Relaxed structures: CaIn2Si2

The amount of La in CaIn2Si2 was varied, by putting it in place of one Ca atom in cells of 30 and 20 atoms. In each cell the atoms and the lattice relaxed.

La substituting for Ca in CaIn2Si2 (P4mm), 16.7% La, relaxed in PBEsol (VASP):
30
Lattice="-4.3531 -4.4051 -7.0989 4.3531 4.4051 -7.0989 8.7211 -4.42 0" pbc="T T T"
In 4.348 -2.215 -13.706
Si 0.018 0.019 -11.918
Ca 2.179 -2.206 -11.15
Ca 6.547 -2.214 -11.171
Si 2.151 -6.611 -8.198
Si -2.177 -2.203 -8.237
Si 2.217 -2.214 -8.198
Si 6.532 -2.184 -8.216
Si 2.177 2.203 -8.184
Si 6.542 2.169 -8.216
In 4.353 -6.618 -6.696
In -2.175 -4.421 -6.733
In 2.184 -4.413 -6.653
In 6.543 -4.404 -6.733
In 0.015 -2.207 -6.696
In 2.189 -0.007 -6.665
In 10.885 -0.008 -6.665
In 4.374 -2.205 -6.607
In 8.709 -2.209 -6.632
In 6.537 -0.007 -6.646
In 4.365 2.194 -6.632
Si -0.02 -4.386 -4.802
Si 4.389 -4.439 -4.802
Si -0.018 -0.019 -4.819
Si 4.354 0.005 -4.785
Si 8.72 -0.02 -4.785
La -2.177 -2.203 -4.127
Ca 2.174 -2.206 -4.072
Ca 6.542 -2.214 -4.051
Ca 2.177 2.203 -4.08

La substituting for Ca in CaIn2Si2 (P4mm), 25% La, relaxed in PBEsol (VASP):
{"group": "I4mm", "cell": {"a": 8.808, "c": 14.127}, "sites": [["Ca", "2a", 0, 0, 0.9619], ["Ca", "4b", 0, 0.5, 0.4629], ["In", "8d", 0, 0.2504, 0.2783], ["In", "8d", 0, 0.2514, 0.7831], ["La", "2a", 0, 0, 0.4607], ["Si", "2a", 0, 0, 0.1702], ["Si", "2a", 0, 0, 0.6765], ["Si", "4b", 0, 0.5, 0.1717], ["Si", "8c", 0.2474, 0.2474, 0.4119]]}
